Relaxed structures: Ga4GeSb2Te

The Ge and Te atoms of Ga4GeSb2Te were arranged in different patterns on the sites that they share. All patterns used one cell of 24 atoms with 6 of these sites, and the atoms and the lattice relaxed.

Ga4GeSb2Te (Fmm2), I-42m order, relaxed in r2SCAN (VASP):
{"group": "Fmm2", "cell": {"a": 8.555, "b": 8.571, "c": 12.099}, "sites": [["Ga", "8c", 0, 0.2277, 0.1222], ["Ga", "8d", 0.2279, 0, 0.8775], ["Ge", "4a", 0, 0, 0.0001], ["Sb", "8b", 0.25, 0.25, 0.2502], ["Te", "4a", 0, 0, 0.5002]]}

Ga4GeSb2Te (Fmm2), I-42m order, relaxed in PBEsol (GPAW):
{"group": "Fmm2", "cell": {"a": 8.528, "b": 8.553, "c": 12.073}, "sites": [["Ga", "8c", 0, 0.2291, 0.1222], ["Ga", "8d", 0.2293, 0, 0.8773], ["Ge", "4a", 0, 0, 0.0001], ["Sb", "8b", 0.25, 0.25, 0.2502], ["Te", "4a", 0, 0, 0.5003]]}

Ga4GeSb2Te (Fmm2), Fmm2 order, relaxed in PBEsol (GPAW):
{"group": "Fmm2", "cell": {"a": 8.57, "b": 25.548, "c": 12.07}, "sites": [["Ga", "8c", 0, 0.0833, 0.1078], ["Ga", "8c", 0, 0.0835, 0.6369], ["Ga", "8c", 0, 0.2429, 0.1229], ["Ga", "8d", 0.2203, 0, 0.8774], ["Ga", "16e", 0.2247, 0.1665, 0.8774], ["Ge", "4a", 0, 0, 0.0063], ["Ge", "8c", 0, 0.1657, 0.0026], ["Sb", "8b", 0.25, 0.25, 0.2497], ["Sb", "16e", 0.2384, 0.0832, 0.2497], ["Te", "4a", 0, 0, 0.496], ["Te", "8c", 0, 0.1669, 0.4975]]}

Ga4GeSb2Te (Cm), relaxed in PBEsol (GPAW):
{"group": "Cm", "cell": {"a": 12.083, "b": 8.562, "c": 14.181, "beta": 115.19}, "sites": [["Ga", "2a", 0.1216, 0, 0.5043], ["Ga", "2a", 0.1425, 0.5, 0.5177], ["Ga", "2a", 0.2982, 0, 0.8529], ["Ga", "2a", 0.3044, 0.5, 0.8381], ["Ga", "2a", 0.4478, 0.5, 0.1423], ["Ga", "2a", 0.4489, 0, 0.1432], ["Ga", "4b", 0.106, 0.2482, 0.9961], ["Ga", "4b", 0.3019, 0.2524, 0.3306], ["Ga", "4b", 0.4586, 0.2754, 0.674], ["Ge", "2a", 0.002, 0, 0.9945], ["Ge", "2a", 0.0062, 0.5, 0.9965], ["Ge", "2a", 0.3336, 0.5, 0.6752], ["Sb", "4b", 0.0019, 0.2557, 0.5052], ["Sb", "4b", 0.1693, 0.2555, 0.8373], ["Sb", "4b", 0.3283, 0.2498, 0.1578], ["Te", "2a", 0.1618, 0.5, 0.3313], ["Te", "2a", 0.1635, 0, 0.3306], ["Te", "2a", 0.3377, 0, 0.6714]]}
